Relaxed crystal structures

Pb8Zr7TcO24 (R3), relaxed in r2SCAN:
{"group": "R3", "cell": {"a": 11.688, "c": 14.436}, "sites": [["Tc", "3a", 0, 0, 0.0113], ["Zr", "3a", 0, 0, 0.514], ["Zr", "9b", 0.5001, 0.0005, 0.0144], ["Zr", "9b", 0.5002, 0.0005, 0.515], ["Pb", "3a", 0, 0, 0.2826], ["Pb", "3a", 0, 0, 0.787], ["Pb", "9b", 0.504, 0.005, 0.2855], ["Pb", "9b", 0.4982, -0.0033, 0.7833], ["O", "9b", 0.9311, 0.8323, 0.0844], ["O", "9b", 0.4432, 0.8258, 0.082], ["O", "9b", 0.9341, 0.3303, 0.0889], ["O", "9b", 0.4319, 0.321, 0.0797], ["O", "9b", 0.841, 0.9095, 0.922], ["O", "9b", 0.3369, 0.8958, 0.9213], ["O", "9b", 0.8406, 0.3923, 0.9159], ["O", "9b", 0.3447, 0.3972, 0.9129]]}

Pb8Zr7TcO24 (R3), relaxed in HSEsol:
{"group": "R3", "cell": {"a": 11.579, "c": 14.301}, "sites": [["Tc", "3a", 0, 0, 0.0112], ["Zr", "3a", 0, 0, 0.5141], ["Zr", "9b", 0.5004, 0.0006, 0.0146], ["Zr", "9b", 0.5006, 0.0007, 0.5152], ["Pb", "3a", 0, 0, 0.2843], ["Pb", "3a", 0, 0, 0.7887], ["Pb", "9b", 0.5034, 0.0054, 0.2873], ["Pb", "9b", 0.4977, -0.0034, 0.7851], ["O", "9b", 0.9295, 0.8321, 0.084], ["O", "9b", 0.4409, 0.8251, 0.0816], ["O", "9b", 0.9318, 0.3288, 0.0879], ["O", "9b", 0.4301, 0.3204, 0.0797], ["O", "9b", 0.8417, 0.911, 0.9218], ["O", "9b", 0.3381, 0.898, 0.9203], ["O", "9b", 0.8416, 0.3946, 0.9154], ["O", "9b", 0.3451, 0.3991, 0.9128]]}

Pb8Zr6TaMoO24 (R3), relaxed in r2SCAN:
{"group": "R3", "cell": {"a": 11.708, "c": 14.408}, "sites": [["Mo", "3a", 0, 0, 0.0092], ["Ta", "3a", 0, 0, 0.5169], ["Zr", "9b", 0.4983, -0.0021, 0.016], ["Zr", "9b", 0.4997, 0.0002, 0.5143], ["Pb", "3a", 0, 0, 0.2852], ["Pb", "3a", 0, 0, 0.786], ["Pb", "9b", 0.5074, 0.009, 0.2862], ["Pb", "9b", 0.4966, -0.0131, 0.7821], ["O", "9b", 0.9405, 0.8246, 0.0845], ["O", "9b", 0.4244, 0.8228, 0.0864], ["O", "9b", 0.9319, 0.3224, 0.0798], ["O", "9b", 0.4379, 0.3306, 0.0872], ["O", "9b", 0.8368, 0.8936, 0.9205], ["O", "9b", 0.3463, 0.9024, 0.9127], ["O", "9b", 0.8303, 0.4013, 0.9164], ["O", "9b", 0.3392, 0.3992, 0.9202]]}

Pb8Zr7TcO23F (P1), relaxed in r2SCAN:
{"group": "P1", "cell": {"a": 8.264, "b": 8.314, "c": 8.409, "alpha": 89.63, "beta": 89.47, "gamma": 89.78}, "sites": [["Tc", "1a", 0.0067, 0.0076, 0], ["Zr", "1a", 0.5104, 0.5109, 0.5211], ["Zr", "1a", 0.511, 0.5106, 0.0136], ["Zr", "1a", 0.513, 0.0134, 0.518], ["Zr", "1a", 0.0154, 0.5123, 0.513], ["Zr", "1a", 0.0115, 0.0102, 0.5254], ["Zr", "1a", 0.015, 0.5117, 0.0208], ["Zr", "1a", 0.5189, 0.0142, 0.0151], ["Pb", "1a", 0.2857, 0.2822, 0.2863], ["Pb", "1a", 0.7889, 0.7636, 0.8004], ["Pb", "1a", 0.7712, 0.7682, 0.2971], ["Pb", "1a", 0.7904, 0.283, 0.7945], ["Pb", "1a", 0.2813, 0.784, 0.8007], ["Pb", "1a", 0.2624, 0.2616, 0.8072], ["Pb", "1a", 0.2903, 0.787, 0.2832], ["Pb", "1a", 0.7767, 0.2786, 0.2961], ["F", "1a", 1.0114, 0.0263, 0.2568], ["O", "1a", 0.0231, 0.2597, 0.9721], ["O", "1a", 0.2505, 0.9878, -0.0088], ["O", "1a", 0.4675, 0.5085, 0.253], ["O", "1a", 0.5247, 0.2577, 0.4757], ["O", "1a", 0.258, 0.4768, 0.5202], ["O", "1a", 0.4987, 0.0044, 0.7569], ["O", "1a", 0.0062, 0.758, 0.474], ["O", "1a", 0.7579, 0.48, 0.02], ["O", "1a", 0.9631, 0.5191, 0.7528], ["O", "1a", 0.5067, 0.7582, 0.9895], ["O", "1a", 0.7592, 0.9847, 0.4819], ["O", "1a", 0.9843, 0.7558, 0.0095], ["O", "1a", 0.7627, 0.0221, 1.005], ["O", "1a", 0.0007, 0.9884, 0.7595], ["O", "1a", 0.4705, 0.2579, 0.0064], ["O", "1a", 0.2563, 0.0101, 0.4925], ["O", "1a", 0.0306, 0.4779, 0.2575], ["O", "1a", 0.4918, 0.7565, 0.4899], ["O", "1a", 0.7565, 0.5181, 0.4564], ["O", "1a", 0.5401, 0.4977, 0.7559], ["O", "1a", 0.9713, 0.2568, 0.5122], ["O", "1a", 0.257, 0.5164, 0.9603], ["O", "1a", 0.4928, 0.9905, 0.2542]]}

BaPb7Zr7TcO24 (R3), relaxed in r2SCAN:
{"group": "R3", "cell": {"a": 11.706, "c": 14.434}, "sites": [["Tc", "3a", 0, 0, 0.0093], ["Zr", "3a", 0, 0, 0.5124], ["Zr", "9b", 0.4987, -0.0016, 0.0138], ["Zr", "9b", 0.4983, -0.0011, 0.5155], ["Pb", "3a", 0, 0, 0.2816], ["Ba", "3a", 0, 0, 0.7642], ["Pb", "9b", 0.5078, 0.0081, 0.2848], ["Pb", "9b", 0.4988, -0.0094, 0.7819], ["O", "9b", 0.9292, 0.8324, 0.0844], ["O", "9b", 0.4453, 0.8252, 0.0819], ["O", "9b", 0.9291, 0.3323, 0.0907], ["O", "9b", 0.4266, 0.3204, 0.0786], ["O", "9b", 0.837, 0.9113, 0.9254], ["O", "9b", 0.3374, 0.8956, 0.9214], ["O", "9b", 0.8357, 0.3912, 0.9212], ["O", "9b", 0.3459, 0.3986, 0.9111]]}

Pb8ThZr6TcO24 (R3), relaxed in r2SCAN:
{"group": "R3", "cell": {"a": 11.788, "c": 14.451}, "sites": [["Tc", "3a", 0, 0, 0.0132], ["Th", "3a", 0, 0, 0.5154], ["Zr", "9b", 0.4988, 0.001, 0.0146], ["Zr", "9b", 0.4996, 0.0014, 0.5152], ["Pb", "3a", 0, 0, 0.2742], ["Pb", "3a", 0, 0, 0.7913], ["Pb", "9b", 0.516, 0.0146, 0.2827], ["Pb", "9b", 0.496, -0.0066, 0.7795], ["O", "9b", 0.9245, 0.833, 0.0867], ["O", "9b", 0.4623, 0.8284, 0.0766], ["O", "9b", 0.9389, 0.3404, 0.1004], ["O", "9b", 0.4322, 0.3176, 0.0757], ["O", "9b", 0.8423, 0.9197, 0.9233], ["O", "9b", 0.3243, 0.8821, 0.9323], ["O", "9b", 0.8597, 0.3847, 0.9152], ["O", "9b", 0.3474, 0.3931, 0.9083]]}
